Relaxed surfaces of IrPd4Li3Cd4In4 (Fm-3m)

Miller indices refer to the conventional cell with roughly a = 12.9 Å. A slab's termination, or an adsorbate's site, needn't be the most stable one. Unless it was free, the lattice is the bulk crystal's, which may come from another functional.

A (110) slab (16 Cd, 16 In, 4 Ir, 12 Li and 16 Pd atoms), relaxed in r2SCAN+rVV10 with the first 32 atoms held:
64
Lattice="9.1425 0 0 0 12.9295 0 0 0 21.2723" pbc="T T F"
Pd 0 0 9.511
Ir 4.571 0 9.511
In 2.268 1.629 9.511
In 6.875 1.629 9.511
Pd 0 3.232 9.511
Li 4.571 3.282 9.511
Cd 2.308 4.864 9.511
Cd 6.834 4.864 9.511
Pd 0 6.465 9.511
Ir 4.571 6.465 9.511
Cd 2.308 8.065 9.511
Cd 6.834 8.065 9.511
Li 4.571 9.647 9.511
Pd 0 9.697 9.511
In 2.268 11.301 9.511
In 6.875 11.301 9.511
Li 2.25 0 11.832
Li 6.892 0 11.832
Cd 0 1.6 11.819
In 4.571 1.629 11.815
Pd 2.286 3.232 11.797
Pd 6.857 3.232 11.797
In 0 4.836 11.779
Cd 4.571 4.864 11.774
Li 2.321 6.465 11.761
Li 6.821 6.465 11.761
In 0 8.094 11.779
Cd 4.571 8.065 11.774
Pd 2.286 9.697 11.797
Pd 6.857 9.697 11.797
Cd 0 11.329 11.819
In 4.571 11.301 11.815
Li 2.314 0 6.784
Li 6.828 0 6.784
In 4.571 1.661 7.145
Li 2.286 6.465 7.067
Li 6.856 6.465 7.067
In 4.571 11.269 7.145
Cd 0 1.591 7.163
In 0 4.715 7.171
In 0 8.215 7.171
Cd 0 11.338 7.163
Pd 2.297 3.181 7.343
Pd 6.845 3.181 7.343
Cd 4.571 4.781 7.276
Cd 4.571 8.148 7.276
Pd 2.297 9.748 7.343
Pd 6.845 9.748 7.343
Ir 0 0 13.933
Pd 4.571 0 13.912
Pd 4.571 3.286 13.949
Ir 0 6.465 13.861
Pd 4.571 9.643 13.949
Pd 4.571 6.465 14.012
Cd 2.289 1.557 14.228
Cd 6.854 1.557 14.228
In 2.307 4.888 14.219
In 6.836 4.888 14.219
In 2.307 8.042 14.219
In 6.836 8.042 14.219
Cd 2.289 11.372 14.228
Cd 6.854 11.372 14.228
Li 0 3.166 14.385
Li 0 9.763 14.385

A (110) slab (16 Cd, 16 In, 4 Ir, 12 Li and 16 Pd atoms), relaxed in r2SCAN+rVV10 with the first 32 atoms held:
64
Lattice="9.1425 0 0 0 12.9295 0 0 0 21.2723" pbc="T T F"
Li 0 3.166 5.638
Li 0 9.763 5.638
Cd 2.289 1.557 5.795
Cd 6.854 1.557 5.795
In 2.307 4.888 5.803
In 6.836 4.888 5.803
In 2.307 8.042 5.803
In 6.836 8.042 5.803
Cd 2.289 11.372 5.795
Cd 6.854 11.372 5.795
Pd 4.571 6.465 6.01
Ir 0 0 6.09
Pd 4.571 0 6.111
Pd 4.571 3.286 6.074
Pd 4.571 9.643 6.074
Ir 0 6.465 6.161
Li 2.25 0 8.19
Li 6.892 0 8.19
Cd 0 1.6 8.203
In 4.571 1.629 8.208
Pd 2.286 3.232 8.226
Pd 6.857 3.232 8.226
In 0 4.836 8.243
Cd 4.571 4.864 8.248
In 0 8.094 8.243
Cd 4.571 8.065 8.248
Pd 2.286 9.697 8.226
Pd 6.857 9.697 8.226
Cd 0 11.329 8.203
In 4.571 11.301 8.208
Li 2.321 6.465 8.261
Li 6.821 6.465 8.261
Ir 4.571 0 10.309
Pd 0 3.171 10.38
Pd 0 9.758 10.38
Pd 0 0 10.471
Li 4.571 3.218 10.508
Cd 2.291 4.869 10.541
Cd 6.851 4.869 10.541
Ir 4.571 6.465 10.53
Cd 2.291 8.061 10.541
Cd 6.851 8.061 10.541
Li 4.571 9.712 10.508
In 2.283 1.556 10.574
In 6.859 1.556 10.574
Pd 0 6.465 10.628
In 2.283 11.374 10.574
In 6.859 11.374 10.574
Pd 2.321 3.139 12.701
Pd 6.822 3.139 12.701
Cd 4.571 4.758 12.733
Cd 4.571 8.172 12.733
Pd 2.321 9.79 12.701
Pd 6.822 9.79 12.701
Cd 0 1.552 12.836
In 0 4.615 12.804
In 0 8.314 12.804
Cd 0 11.378 12.836
In 4.571 1.544 12.864
In 4.571 11.386 12.864
Li 2.248 6.465 12.964
Li 6.894 6.465 12.964
Li 2.275 0 13.746
Li 6.868 0 13.746

A (110) slab with C added as an adsorbate (1 C, 16 Cd, 16 In, 4 Ir, 12 Li and 16 Pd atoms), relaxed in r2SCAN+rVV10 with the first 32 atoms held:
65
Lattice="9.1425 0 0 0 12.9295 0 0 0 21.2723" pbc="T T F"
Li 2.314 0 5.534
Li 6.828 0 5.534
Li 2.286 6.465 5.817
Li 6.856 6.465 5.817
Cd 0 1.591 5.913
In 4.571 1.661 5.895
In 0 4.715 5.921
In 0 8.215 5.921
Cd 0 11.338 5.913
In 4.571 11.269 5.895
Cd 4.571 4.781 6.026
Cd 4.571 8.148 6.026
Pd 2.297 3.181 6.093
Pd 6.845 3.181 6.093
Pd 2.297 9.748 6.093
Pd 6.845 9.748 6.093
Pd 0 0 8.261
Ir 4.571 0 8.261
In 2.268 1.629 8.261
In 6.875 1.629 8.261
Pd 0 3.232 8.261
Li 4.571 3.282 8.261
Cd 2.308 4.864 8.261
Cd 6.834 4.864 8.261
Pd 0 6.465 8.261
Ir 4.571 6.465 8.261
Cd 2.308 8.065 8.261
Cd 6.834 8.065 8.261
Li 4.571 9.647 8.261
Pd 0 9.697 8.261
In 2.268 11.301 8.261
In 6.875 11.301 8.261
In 4.57 1.631 10.518
Pd 2.335 3.235 10.542
Pd 6.806 3.235 10.542
Cd 4.57 4.923 10.463
Li 2.269 6.475 10.509
Li 6.872 6.475 10.509
In -0.001 8.138 10.493
Cd 4.57 8.055 10.46
In 4.57 11.311 10.519
Cd 9.141 1.668 10.563
In 9.142 4.757 10.555
Pd 2.311 9.711 10.577
Pd 6.83 9.711 10.577
Cd 9.142 11.246 10.55
Li 2.176 0.015 10.721
Li 6.964 0.015 10.721
Pd 4.569 0.026 12.638
Pd 4.569 3.334 12.646
Ir 9.14 6.494 12.59
Ir 9.14 0.004 12.75
Pd 4.569 6.498 12.719
Pd 4.569 9.659 12.655
In 2.308 4.927 12.925
In 6.83 4.927 12.925
Cd 2.355 1.72 13.039
Cd 6.783 1.72 13.038
In 2.309 8.034 12.955
In 6.829 8.034 12.955
Cd 2.295 11.347 12.995
Cd 6.842 11.347 12.995
Li 9.14 9.707 13.154
C 9.14 1.555 13.621
Li 9.14 3.644 14.085

A (110) slab with C added as an adsorbate (1 C, 16 Cd, 16 In, 4 Ir, 12 Li and 16 Pd atoms), relaxed in r2SCAN+rVV10 with the first 32 atoms held:
65
Lattice="9.1425 0 0 0 12.9295 0 0 0 21.2723" pbc="T T F"
Li 2.314 0 5.534
Li 6.828 0 5.534
Li 2.286 6.465 5.817
Li 6.856 6.465 5.817
Cd 0 1.591 5.913
In 4.571 1.661 5.895
In 0 4.715 5.921
In 0 8.215 5.921
Cd 0 11.338 5.913
In 4.571 11.269 5.895
Cd 4.571 4.781 6.026
Cd 4.571 8.148 6.026
Pd 2.297 3.181 6.093
Pd 6.845 3.181 6.093
Pd 2.297 9.748 6.093
Pd 6.845 9.748 6.093
Pd 0 0 8.261
Ir 4.571 0 8.261
In 2.268 1.629 8.261
In 6.875 1.629 8.261
Pd 0 3.232 8.261
Li 4.571 3.282 8.261
Cd 2.308 4.864 8.261
Cd 6.834 4.864 8.261
Pd 0 6.465 8.261
Ir 4.571 6.465 8.261
Cd 2.308 8.065 8.261
Cd 6.834 8.065 8.261
Li 4.571 9.647 8.261
Pd 0 9.697 8.261
In 2.268 11.301 8.261
In 6.875 11.301 8.261
Cd 4.595 8.01 10.435
Cd 9.09 1.62 10.544
In 4.659 1.667 10.47
In 0.03 4.779 10.478
Cd 4.528 4.891 10.458
Li 6.861 6.42 10.529
Li 2.271 6.502 10.531
In 9.101 8.178 10.547
Pd 2.315 9.657 10.536
Li 2.307 0.094 10.606
Pd 2.303 3.176 10.572
Pd 6.852 3.299 10.598
Pd 6.827 9.724 10.572
Cd 0.065 11.308 10.568
In 4.567 11.275 10.552
Li 6.948 12.629 11.172
Pd 4.469 0.121 12.577
Ir 9.07 6.408 12.562
Pd 4.559 3.338 12.659
Pd 4.494 6.465 12.721
Pd 4.349 9.442 12.656
Ir 0.112 0.05 12.751
In 6.791 8.054 12.923
Cd 2.34 11.349 12.944
Li 9.082 3.187 13.039
In 2.262 4.898 12.963
In 6.776 4.927 12.996
In 2.098 8.022 12.979
Cd 2.316 1.702 13.059
Cd 6.708 1.658 13.127
Li 8.791 10.307 13.356
Cd 6.033 11.125 13.718
C 7.883 12.379 13.684

A (110) slab with C added as an adsorbate (1 C, 16 Cd, 16 In, 4 Ir, 12 Li and 16 Pd atoms), relaxed in r2SCAN+rVV10 with the first 32 atoms held:
65
Lattice="9.1425 0 0 0 12.9295 0 0 0 21.2723" pbc="T T F"
Li 2.314 0 5.534
Li 6.828 0 5.534
Li 2.286 6.465 5.817
Li 6.856 6.465 5.817
Cd 0 1.591 5.913
In 4.571 1.661 5.895
In 0 4.715 5.921
In 0 8.215 5.921
Cd 0 11.338 5.913
In 4.571 11.269 5.895
Cd 4.571 4.781 6.026
Cd 4.571 8.148 6.026
Pd 2.297 3.181 6.093
Pd 6.845 3.181 6.093
Pd 2.297 9.748 6.093
Pd 6.845 9.748 6.093
Pd 0 0 8.261
Ir 4.571 0 8.261
In 2.268 1.629 8.261
In 6.875 1.629 8.261
Pd 0 3.232 8.261
Li 4.571 3.282 8.261
Cd 2.308 4.864 8.261
Cd 6.834 4.864 8.261
Pd 0 6.465 8.261
Ir 4.571 6.465 8.261
Cd 2.308 8.065 8.261
Cd 6.834 8.065 8.261
Li 4.571 9.647 8.261
Pd 0 9.697 8.261
In 2.268 11.301 8.261
In 6.875 11.301 8.261
In 4.571 1.658 10.498
In 0 4.769 10.508
Cd 4.571 4.901 10.464
Li 2.267 6.465 10.512
Li 6.875 6.465 10.512
Cd 4.571 8.028 10.464
In 0 8.161 10.508
In 4.571 11.271 10.498
Li 2.258 0 10.623
Li 6.885 0 10.623
Cd 0 1.613 10.598
Pd 2.305 3.228 10.56
Pd 6.837 3.228 10.56
Pd 2.305 9.701 10.56
Pd 6.837 9.701 10.56
Cd 0 11.316 10.598
Pd 4.571 0 12.582
Ir 0 6.465 12.562
Pd 4.571 3.319 12.656
Pd 4.571 6.465 12.732
Pd 4.571 9.611 12.656
In 2.303 4.906 12.948
In 6.839 4.906 12.948
In 2.303 8.023 12.948
In 6.839 8.023 12.948
Ir 0 0 12.972
Cd 2.358 1.602 12.957
Cd 6.785 1.602 12.957
Cd 2.358 11.328 12.957
Cd 6.785 11.328 12.957
Li 0 3.147 13.17
Li 0 9.783 13.17
C 0 0 14.691

A (110) slab (16 Cd, 16 In, 4 Ir, 12 Li and 16 Pd atoms), relaxed in r2SCAN+rVV10 with the first 32 atoms held:
64
Lattice="9.1425 0 0 0 12.9295 0 0 0 21.2723" pbc="T T F"
Li 2.314 0 5.534
Li 6.828 0 5.534
Li 2.286 6.465 5.817
Li 6.856 6.465 5.817
Cd 0 1.591 5.913
In 4.571 1.661 5.895
In 0 4.715 5.921
In 0 8.215 5.921
Cd 0 11.338 5.913
In 4.571 11.269 5.895
Cd 4.571 4.781 6.026
Cd 4.571 8.148 6.026
Pd 2.297 3.181 6.093
Pd 6.845 3.181 6.093
Pd 2.297 9.748 6.093
Pd 6.845 9.748 6.093
Pd 0 0 8.261
Ir 4.571 0 8.261
In 2.268 1.629 8.261
In 6.875 1.629 8.261
Pd 0 3.232 8.261
Li 4.571 3.282 8.261
Cd 2.308 4.864 8.261
Cd 6.834 4.864 8.261
Pd 0 6.465 8.261
Ir 4.571 6.465 8.261
Cd 2.308 8.065 8.261
Cd 6.834 8.065 8.261
Li 4.571 9.647 8.261
Pd 0 9.697 8.261
In 2.268 11.301 8.261
In 6.875 11.301 8.261
In 4.57 1.639 10.507
In 9.142 4.778 10.499
Cd 4.57 4.893 10.47
Li 2.275 6.464 10.511
Li 6.865 6.464 10.511
Cd 4.57 8.036 10.469
In -0.001 8.151 10.497
In 4.57 11.291 10.508
Cd 9.141 1.657 10.563
Pd 2.309 3.225 10.576
Pd 6.831 3.225 10.576
Pd 2.31 9.703 10.576
Pd 6.831 9.703 10.577
Cd 9.142 11.273 10.574
Li 2.202 0.001 10.662
Li 6.939 0.001 10.662
Pd 4.569 0.001 12.61
Ir 9.14 6.465 12.556
Ir 9.14 0.01 12.655
Pd 4.569 3.292 12.654
Pd 4.569 6.465 12.735
Pd 4.569 9.637 12.652
Cd 2.293 1.556 13.002
Cd 6.844 1.556 13.001
In 2.304 4.902 12.963
In 6.834 4.902 12.962
In 2.305 8.028 12.956
In 6.833 8.028 12.956
Cd 2.289 11.378 12.993
Cd 6.849 11.378 12.993
Li 9.14 3.139 13.141
Li 9.14 9.755 13.149
